Relaxed structures from a DFT study of gaseous GaH(PH3); name: hydrido(phosphine)gallium

They can include metastable forms and fragments. An ion may have rearranged or come apart. Learned potentials proposed many of the starting structures.

The neutral form of GaH(PH3) (1 Ga, 4 H and 1 P atoms, singlet), relaxed in ωB97X-D3(BJ):
6
pbc="F F F"
Ga 1.572 -0.442 -1.636
H 0.607 -1.725 -1.095
P -0.202 0.494 0.277
H -1.549 0.112 0.115
H 0.026 -0.197 1.484
H -0.454 1.759 0.855

The cation of GaH(PH3) (1 Ga, 4 H and 1 P atoms, charge +1, doublet), relaxed in ωB97X-D3(BJ):
6
pbc="F F F"
Ga 1.008 -1.383 -0.762
H -0.046 -2.423 -1.293
P -0.086 0.587 0.31
H -1.484 0.717 0.296
H 0.242 0.698 1.669
H 0.365 1.804 -0.22

The anion of GaH(PH3) (1 Ga, 4 H and 1 P atoms, charge -1, doublet), relaxed in ωB97X-D3(BJ):
6
pbc="F F F"
Ga 1.428 -0.412 -1.541
H 0.71 -1.916 -1.17
P -0.189 0.356 0.272
H -1.617 0.275 0.226
H -0.157 -0.046 1.644
H -0.174 1.743 0.569
